Relaxed surfaces of Os3SiGe2Al2 (P-4n2)

Miller indices refer to the conventional cell with roughly a = 5.8 Å, c = 13.8 Å. A slab's termination, or an adsorbate's site, needn't be the most stable one. Unless it was free, the lattice is the bulk crystal's, which may come from another functional.

A (103) slab (24 Al, 24 Ge, 36 Os and 12 Si atoms), relaxed in r2SCAN with the first 42 atoms held:
96
Lattice="5.8202 0 0 0 22.2267 0 0 0 25.0109" pbc="T T F"
Al 1.854 8.601 10.521
Al 1.056 19.714 10.521
Al 3.82 1.454 10.618
Al 4.91 12.567 10.618
Ge 0.863 6.114 10.791
Ge 2.047 17.227 10.791
Si 3.859 10.209 10.865
Si 4.871 21.323 10.865
Ge 1.699 3.053 11.047
Ge 1.211 14.167 11.047
Al 3.966 7.171 11.648
Al 4.764 18.284 11.648
Al 0.91 10.908 11.925
Al 2 22.021 11.925
Os 0 1.215 12.022
Os 2.91 12.329 12.022
Os 2.91 5.009 12.135
Os 0 8.669 12.078
Os 0 16.122 12.135
Os 2.91 19.782 12.078
Ge 4.957 3.444 12.894
Os 2.91 9.29 12.868
Ge 3.773 14.557 12.894
Os 0 20.404 12.868
Os 2.91 1.969 12.979
Os 0 13.082 12.979
Os 0 5.761 13.09
Os 2.91 16.874 13.09
Si 1.961 7.128 13.292
Si 0.949 18.241 13.292
Ge 4.609 10.95 13.581
Ge 4.121 22.064 13.581
Al 1.854 4.028 14.123
Al 1.056 15.142 14.123
Al 4.91 7.995 14.22
Al 3.82 19.108 14.22
Ge 0.863 1.541 14.393
Ge 2.047 12.655 14.393
Si 3.859 5.637 14.466
Si 4.871 16.75 14.466
Ge 1.211 9.595 14.649
Ge 1.699 20.708 14.649
Ge 1.798 0.13 7.316
Ge 1.112 11.243 7.316
Si 4.447 3.828 7.619
Si 4.283 14.942 7.619
Ge 1.412 7.64 7.715
Ge 1.498 18.753 7.715
Al 4.73 0.629 8.078
Al 4 11.742 8.078
Al 1.836 4.342 8.269
Al 1.074 15.455 8.269
Os 2.846 2.141 8.49
Os 5.718 5.755 8.54
Os 0.064 13.254 8.49
Os 3.013 16.868 8.54
Os 2.795 9.626 8.556
Os 0.116 20.739 8.556
Ge 4.838 8.054 9.088
Ge 3.893 19.168 9.088
Os 5.771 2.728 9.323
Os 2.959 13.841 9.323
Os 2.873 6.558 9.369
Os 0.037 17.671 9.369
Os 5.789 10.337 9.491
Os 2.941 21.45 9.491
Si 0.948 0.574 9.711
Si 1.962 11.687 9.711
Ge 4.17 4.47 10.094
Ge 4.56 15.583 10.094
Al 3.965 2.563 15.196
Al 4.765 13.676 15.196
Os 2.901 7.779 15.594
Os 0.009 18.892 15.594
Os 2.824 0.436 15.712
Os 0.04 4.057 15.721
Al 0.924 6.337 15.692
Os 0.086 11.549 15.712
Os 2.87 15.17 15.721
Al 1.986 17.45 15.692
Os 2.904 4.712 16.429
Os 0.006 15.826 16.429
Os 5.774 8.524 16.518
Ge 3.974 10.092 16.462
Os 2.957 19.637 16.518
Ge 4.757 21.205 16.462
Os 5.78 1.195 16.643
Os 2.95 12.308 16.643
Si 1.802 2.634 16.755
Si 1.108 13.747 16.755
Ge 4.512 6.488 17.111
Ge 4.219 17.602 17.111
Al 1.572 10.242 17.313
Al 1.338 21.356 17.313
Al 4.459 3.057 17.658
Al 4.271 14.17 17.658

A (001) slab (16 Al, 16 Ge, 24 Os and 8 Si atoms), relaxed in r2SCAN:
64
Lattice="8.2311 0 0 0 8.2311 0 0 0 28.1331" pbc="T T F"
Os 4.116 0 7.351
Ge 4.463 2.326 7.87
Ge 3.768 5.905 7.87
Ge 7.804 1.952 8.159
Ge 0.427 6.279 8.159
Os 2.066 1.992 8.616
Os 6.165 6.239 8.616
Al 5.529 0.216 9.299
Al 6.766 4.029 9.302
Al 1.465 4.202 9.302
Al 2.702 8.015 9.299
Os 4.116 4.116 9.505
Os 0 0 9.614
Si 3.411 2.036 10.622
Si 0.711 2.07 10.647
Os 6.215 2.075 10.64
Os 2.016 6.156 10.64
Si 4.82 6.195 10.622
Si 7.52 6.161 10.647
Os 4.116 0 11.641
Os 0 4.116 11.625
Al 6.839 0.098 11.885
Al 5.501 4.014 11.886
Al 2.73 4.217 11.886
Al 1.392 8.133 11.885
Os 2.066 2.058 12.853
Os 6.165 6.173 12.853
Ge 4.692 1.799 13.243
Ge 7.64 2.303 13.213
Ge 0.591 5.928 13.213
Ge 3.539 6.432 13.243
Os 0 0 14.067
Os 4.116 4.116 14.067
Ge 2.303 0.591 14.92
Ge 1.799 3.539 14.89
Ge 6.432 4.692 14.89
Ge 5.928 7.64 14.92
Os 6.173 2.066 15.28
Os 2.058 6.165 15.28
Al 0.098 1.392 16.248
Al 4.014 2.73 16.247
Al 4.217 5.501 16.247
Al 8.133 6.839 16.248
Os 4.116 0 16.508
Os 0 4.116 16.492
Si 6.161 0.711 17.487
Os 2.075 2.016 17.494
Si 6.195 3.411 17.511
Si 2.036 4.82 17.511
Os 6.156 6.215 17.494
Si 2.07 7.52 17.487
Os 0 0 18.519
Os 4.116 4.116 18.628
Al 4.029 1.465 18.831
Al 0.216 2.702 18.834
Al 8.015 5.529 18.834
Al 4.202 6.766 18.831
Os 6.239 2.066 19.517
Os 1.992 6.165 19.517
Ge 1.952 0.427 19.974
Ge 6.279 7.804 19.974
Ge 2.326 3.768 20.263
Ge 5.905 4.463 20.263
Os 0 4.116 20.782

A (103) slab (24 Al, 24 Ge, 36 Os and 12 Si atoms), relaxed in r2SCAN with the first 42 atoms held:
96
Lattice="5.8202 0 0 0 22.2267 0 0 0 25.1841" pbc="T T F"
Al 1.056 10.57 10.521
Al 1.854 21.683 10.521
Al 4.91 3.423 10.618
Al 3.82 14.536 10.618
Ge 2.047 8.082 10.791
Ge 0.863 19.196 10.791
Si 3.859 1.065 10.865
Si 4.871 12.178 10.865
Ge 1.211 5.022 11.047
Ge 1.699 16.136 11.047
Al 4.764 9.14 11.648
Al 3.966 20.253 11.648
Al 0.91 1.763 11.925
Al 2 12.877 11.925
Os 2.91 3.184 12.022
Os 0 14.298 12.022
Os 0 6.977 12.135
Os 2.91 10.637 12.078
Os 2.91 18.091 12.135
Os 0 21.751 12.078
Os 2.91 0.146 12.868
Ge 3.773 5.413 12.894
Os 0 11.259 12.868
Ge 4.957 16.526 12.894
Os 0 3.938 12.979
Os 2.91 15.051 12.979
Os 2.91 7.73 13.09
Os 0 18.843 13.09
Si 0.949 9.097 13.292
Si 1.961 20.21 13.292
Ge 4.609 1.806 13.581
Ge 4.121 12.919 13.581
Al 1.056 5.997 14.123
Al 1.854 17.111 14.123
Al 3.82 9.964 14.22
Al 4.91 21.077 14.22
Ge 2.047 3.51 14.393
Ge 0.863 14.624 14.393
Si 4.871 7.606 14.466
Si 3.859 18.719 14.466
Ge 1.211 0.45 14.649
Ge 1.699 11.563 14.649
Ge 1.109 2.091 7.312
Si 4.297 5.793 7.643
Si 4.504 16.943 7.579
Ge 1.405 20.738 7.724
Ge 1.549 9.74 7.834
Al 4.002 2.588 8.073
Al 4.657 13.705 8.083
Al 1.841 17.495 8.245
Al 1.073 6.296 8.294
Os 0.065 4.095 8.484
Os 3.009 7.71 8.547
Os 5.71 18.86 8.541
Os 2.791 0.482 8.552
Os 5.804 11.567 8.639
Os 2.904 15.369 8.581
Ge 3.903 9.991 9.101
Ge 4.841 21.144 9.117
Os 2.959 4.687 9.326
Si 1.037 13.661 9.319
Os 0.033 15.812 9.278
Os 0.047 8.502 9.37
Os 2.968 12.285 9.446
Os 2.87 19.668 9.372
Os 5.792 1.196 9.498
Si 1.966 2.536 9.711
Ge 4.087 17.492 10.016
Ge 4.528 6.446 10.119
Al 4.776 4.516 15.199
Al 3.97 15.638 15.194
Al 0.915 19.423 15.411
Os 0.017 9.755 15.593
Os 2.931 20.84 15.591
Os 0.075 2.377 15.721
Os 2.866 5.997 15.723
Al 1.991 8.294 15.703
Os 2.824 13.526 15.719
Os 5.769 17.218 15.746
Os 5.818 6.658 16.425
Ge 4.012 0.872 16.537
Os 2.962 10.492 16.516
Ge 4.752 12.08 16.469
Os 2.84 17.9 16.492
Os 5.776 14.32 16.646
Os 0.068 21.498 16.589
Os 2.959 3.13 16.655
Si 1.121 4.586 16.783
Si 1.777 15.774 16.783
Ge 4.245 8.47 17.121
Ge 4.804 19.303 17.119
Al 1.334 12.222 17.306
Al 1.553 1.147 17.366
Al 4.281 4.989 17.664
Al 4.42 16.157 17.685
Ge 1.887 20.068 17.771

A (110) slab (24 Al, 24 Ge, 36 Os and 12 Si atoms), relaxed in r2SCAN with the first 32 atoms held:
96
Lattice="8.2311 0 0 0 13.7531 0 0 0 26.0523" pbc="T T F"
Al 4.219 9.05 11.306
Al 8.128 11.58 11.306
Ge 3.524 0.846 11.727
Ge 0.591 6.03 11.727
Os 6.173 1.218 11.973
Os 2.058 3.438 11.973
Si 4.831 3.438 11.973
Si 7.515 3.438 11.973
Os 6.173 5.659 11.973
Os 2.058 8.094 11.973
Os 6.173 10.315 11.973
Os 2.058 12.535 11.973
Ge 0.591 0.846 12.219
Ge 3.524 6.03 12.219
Al 8.128 9.05 12.641
Al 4.219 11.58 12.641
Si 2.058 10.315 13.315
Ge 5.927 7.723 13.439
Ge 6.419 12.907 13.439
Al 2.725 2.173 13.927
Al 1.39 4.703 13.927
Os 4.116 0 14.031
Os 0 2.434 14.031
Os 4.116 4.443 14.031
Os 0 6.877 14.031
Os 4.116 9.31 14.031
Os 0 11.319 14.031
Al 5.506 2.173 14.134
Al 6.841 4.703 14.134
Ge 2.304 7.723 14.622
Ge 1.812 12.907 14.622
Si 6.173 10.315 14.747
Al 0.099 9.043 7.318
Al 4.017 11.587 7.318
Ge 8.005 0.506 7.475
Ge 4.341 6.37 7.475
Si 0.58 3.421 7.777
Os 6.173 3.438 7.836
Si 3.535 3.455 7.777
Os 2.12 1.367 7.871
Os 1.995 5.51 7.871
Ge 4.686 1.041 7.952
Ge 7.66 5.836 7.952
Os 6.232 7.911 7.995
Os 6.114 12.718 7.995
Os 2.058 10.315 8.132
Al 4.072 9.035 8.487
Al 0.043 11.595 8.487
Si 6.173 10.315 8.918
Ge 1.794 7.754 9.169
Ge 2.321 12.876 9.169
Al 6.835 2.113 9.726
Al 5.512 4.763 9.726
Os 4.128 2.482 9.937
Os 8.218 4.395 9.937
Os 4.053 6.879 9.941
Os 0.063 13.75 9.941
Al 1.407 2.2 9.985
Al 2.709 4.676 9.985
Os 8.178 9.333 9.994
Os 4.169 11.296 9.994
Ge 6.403 7.683 10.48
Ge 5.943 12.947 10.48
Si 2.058 10.315 10.616
Al 0.092 9.029 15.436
Al 4.024 11.601 15.436
Ge 7.643 0.879 15.863
Ge 4.703 5.997 15.863
Os 6.139 8.092 16.021
Os 2.058 10.315 15.968
Os 6.207 12.537 16.021
Os 2.043 1.271 16.109
Si 0.732 3.43 16.098
Si 3.384 3.447 16.098
Os 6.173 3.438 16.119
Os 2.072 5.605 16.109
Ge 4.742 0.866 16.32
Ge 7.605 6.01 16.32
Al 3.984 9.042 16.895
Al 0.132 11.588 16.895
Si 6.173 10.315 17.365
Ge 1.817 7.493 17.778
Ge 2.298 13.137 17.778
Os 0.014 9.2 17.976
Os 4.102 11.43 17.976
Os 8.157 0.104 18.083
Os 4.109 2.47 18.065
Os 0.007 4.407 18.065
Os 4.189 6.772 18.083
Al 6.81 2.255 18.315
Al 5.537 4.622 18.315
Al 1.388 2.249 18.4
Al 2.728 4.628 18.4
Si 2.058 10.315 18.429
Ge 6.346 7.772 18.627
Ge 6.001 12.858 18.627

A (100) slab (16 Al, 16 Ge, 24 Os and 8 Si atoms), relaxed in r2SCAN:
64
Lattice="5.8202 0 0 0 13.7531 0 0 0 25.5319" pbc="T T F"
Ge 5.048 7.895 7.381
Al 3.5 4.593 7.455
Al 2.148 9.085 7.482
Si 0.736 3.443 7.585
Ge 5.034 12.593 7.863
Os 5.755 1.319 8.44
Os 5.671 5.591 8.422
Os 2.96 6.873 8.415
Os 0.155 10.246 8.391
Os 2.698 2.44 8.521
Os 3.003 11.304 8.518
Ge 1.602 13.302 9.076
Si 4.734 3.421 9.34
Al 4.007 9.098 9.363
Al 1.888 4.753 9.522
Ge 0.904 7.725 9.507
Ge 3.813 0.841 10.095
Si 1.928 10.344 10.348
Al 4.982 11.542 10.269
Al 0.931 2.187 10.459
Ge 4.103 6.044 10.457
Os 5.748 4.424 11.331
Os 2.896 8.09 11.319
Os 0.004 9.282 11.282
Os 2.909 12.505 11.318
Os 5.813 13.726 11.301
Os 2.828 3.39 11.36
Al 4.715 2.145 12.244
Ge 1.655 6.024 12.195
Si 3.837 10.285 12.249
Al 0.895 11.578 12.376
Ge 2.033 0.848 12.496
Ge 4.943 7.724 13.036
Al 3.805 4.702 13.156
Si 0.927 3.409 13.283
Al 1.805 9.022 13.288
Ge 4.565 12.901 13.337
Os 5.806 1.213 14.213
Os 2.914 2.405 14.249
Os 5.82 5.629 14.214
Os 2.903 6.849 14.231
Os 5.738 10.266 14.172
Os 2.838 11.3 14.201
Al 3.841 9.064 15.073
Ge 1.193 12.921 15.075
Si 4.838 3.468 15.184
Al 2.072 4.665 15.263
Ge 0.903 7.717 15.437
Ge 3.814 0.848 16.025
Al 4.798 11.63 16.01
Al 1.097 2.221 16.168
Si 1.824 10.298 16.192
Ge 4.512 6.425 16.456
Os 0.092 4.428 17.014
Os 5.608 9.317 17.011
Os 3.065 3.369 17.141
Os 2.845 8.196 17.091
Os 2.761 12.468 17.11
Os 0.05 13.749 17.117
Ge 2.124 5.717 17.669
Si 3.647 10.319 17.947
Al 5.058 2.208 18.05
Al 0.59 11.47 18.077
Ge 2.138 1.019 18.151

A (111) slab (48 Al, 48 Ge, 72 Os and 24 Si atoms), relaxed in r2SCAN with the first 74 atoms held:
192
Lattice="8.2311 0 0 0 28.7114 0 0 0 26.2083" pbc="T T F"
Ge 6.419 4.869 10.956
Ge 2.304 19.225 10.956
Os 2.058 0.344 11.133
Si 4.831 0.344 11.133
Si 7.515 0.344 11.133
Si 0.716 14.7 11.133
Si 3.4 14.7 11.133
Os 6.173 14.7 11.133
Ge 2.304 10.175 11.309
Ge 6.419 24.531 11.309
Os 4.116 8.485 11.421
Os 0 22.84 11.421
Ge 0.591 2.898 11.64
Ge 4.707 17.254 11.64
Os 6.173 2.472 11.769
Si 2.058 7.317 11.819
Os 2.058 16.827 11.769
Si 6.173 21.673 11.819
Ge 3.524 2.757 12.112
Al 4.219 5.912 12.102
Os 0 10.816 12.118
Ge 7.64 17.113 12.112
Al 0.103 20.267 12.102
Os 4.116 25.172 12.118
Ge 5.927 9.836 12.442
Ge 1.812 24.192 12.442
Os 2.058 4.805 12.468
Os 6.173 19.161 12.468
Al 6.841 12.928 12.642
Al 2.725 27.283 12.642
Al 8.128 8.336 12.827
Al 1.39 12.868 12.84
Os 4.116 13.148 12.816
Al 4.012 22.691 12.827
Al 5.506 27.224 12.84
Os 0 27.503 12.816
Os 6.173 6.932 13.104
Os 2.058 21.288 13.104
Os 4.116 0.717 13.392
Al 1.39 0.996 13.368
Al 8.128 5.529 13.381
Os 0 15.072 13.392
Al 5.506 15.352 13.368
Al 4.012 19.885 13.381
Al 6.841 0.937 13.566
Al 2.725 15.293 13.566
Os 2.058 9.06 13.741
Os 6.173 23.415 13.741
Ge 5.927 4.029 13.766
Ge 1.812 18.384 13.766
Os 0 3.048 14.09
Al 4.219 7.953 14.106
Ge 3.524 11.107 14.097
Os 4.116 17.404 14.09
Al 0.103 22.309 14.106
Ge 7.64 25.463 14.097
Si 2.058 6.548 14.39
Os 6.173 11.393 14.439
Si 6.173 20.903 14.39
Os 2.058 25.749 14.439
Ge 0.591 10.966 14.568
Ge 4.707 25.322 14.568
Os 4.116 5.38 14.788
Os 0 19.736 14.788
Ge 2.304 3.69 14.899
Ge 6.419 18.045 14.899
Os 2.058 13.52 15.076
Si 4.831 13.52 15.076
Si 7.515 13.52 15.076
Si 0.716 27.876 15.076
Si 3.4 27.876 15.076
Os 6.173 27.876 15.076
Ge 6.419 8.995 15.252
Ge 2.304 23.351 15.252
Si 0.307 2.202 7.069
Os 6.18 1.534 7.217
Si 3.805 1.782 7.313
Ge 6.318 11.281 7.44
Ge 2.276 25.547 7.431
Ge 4.488 4.567 7.663
Ge 0.228 18.995 7.701
Os 2.187 3.55 7.784
Os 8.138 9.721 7.789
Os 4.09 23.957 7.802
Al 0.206 7.176 8.012
Os 6.123 18.143 8.025
Si 6.261 8.36 8.095
Al 4.344 21.387 8.126
Si 2.193 22.65 8.072
Os 4.197 12.076 8.263
Ge 3.697 18.406 8.334
Os 0.145 26.328 8.252
Ge 1.853 11.071 8.425
Ge 6.035 25.364 8.383
Ge 8.038 4.298 8.526
Al 6.894 28.376 8.513
Os 6.272 6.042 8.629
Al 2.748 14.213 8.619
Os 2.117 20.332 8.62
Al 5.621 14.145 8.7
Al 1.579 28.411 8.698
Os 4.192 0.049 8.891
Al 3.957 9.617 8.892
Al 8.114 23.899 8.893
Os 0.088 14.331 8.959
Os 2.041 8.167 9.263
Al 1.521 16.52 9.267
Os 6.161 22.516 9.298
Os 0.048 1.903 9.444
Al 5.607 2.349 9.361
Al 4.091 6.854 9.42
Al 6.936 16.379 9.408
Os 4.153 16.302 9.463
Al 8.17 21.143 9.461
Al 2.737 2.109 9.612
Ge 1.957 5.471 9.55
Ge 5.99 19.733 9.787
Os 6.139 10.177 9.881
Os 2.049 24.528 9.869
Ge 7.666 12.263 10.13
Ge 3.587 26.629 10.097
Os 4.107 4.275 10.161
Al 0.079 9.116 10.226
Os 0.029 18.57 10.152
Al 4.191 23.454 10.251
Os 2.09 12.605 10.5
Os 6.194 26.962 10.482
Si 6.201 7.694 10.571
Ge 4.734 12.218 10.61
Si 2.064 22.047 10.551
Ge 0.627 26.549 10.613
Os 0.031 6.499 10.872
Os 4.119 20.898 10.914
Os 0.031 7.365 15.336
Os 4.119 21.678 15.294
Ge 4.734 1.646 15.598
Si 6.201 6.171 15.638
Ge 0.627 16.027 15.596
Os 2.09 1.26 15.709
Os 6.194 15.614 15.727
Si 2.064 20.529 15.657
Al 0.079 4.748 15.982
Os 4.107 9.59 16.048
Al 4.191 19.122 15.957
Ge 7.666 1.601 16.079
Ge 3.587 15.947 16.111
Os 0.029 24.006 16.057
Os 6.139 3.687 16.327
Os 2.049 18.047 16.339
Ge 5.99 22.843 16.421
Al 2.737 11.755 16.596
Ge 1.957 8.393 16.658
Al 8.17 21.433 16.747
Os 4.153 26.274 16.746
Al 4.091 7.01 16.788
Al 5.607 11.516 16.848
Os 0.048 11.962 16.764
Al 6.936 26.196 16.8
Os 2.041 5.697 16.945
Os 6.161 20.06 16.91
Al 1.521 26.056 16.941
Os 0.088 28.245 17.249
Al 3.957 4.248 17.317
Os 4.192 13.815 17.317
Al 8.114 18.677 17.316
Al 1.579 14.164 17.51
Al 5.621 28.431 17.508
Os 6.272 7.823 17.579
Os 2.117 22.244 17.588
Al 2.748 28.363 17.59
Ge 8.038 9.566 17.683
Al 6.894 14.2 17.695
Ge 1.853 2.794 17.784
Ge 6.035 17.212 17.825
Os 4.197 1.788 17.946
Ge 3.697 24.17 17.875
Os 0.145 16.248 17.956
Si 6.261 5.504 18.113
Si 2.193 19.926 18.136
Al 4.344 21.189 18.082
Al 0.206 6.689 18.197
Os 6.123 24.433 18.184
Os 8.138 4.143 18.42
Os 2.187 10.314 18.425
Os 4.09 18.619 18.406
Ge 4.488 9.297 18.546
Ge 0.228 23.581 18.507
Ge 6.318 2.584 18.768
Ge 2.276 17.029 18.778
Si 3.805 12.082 18.896
Os 6.18 12.33 18.991
Si 0.307 11.663 19.14
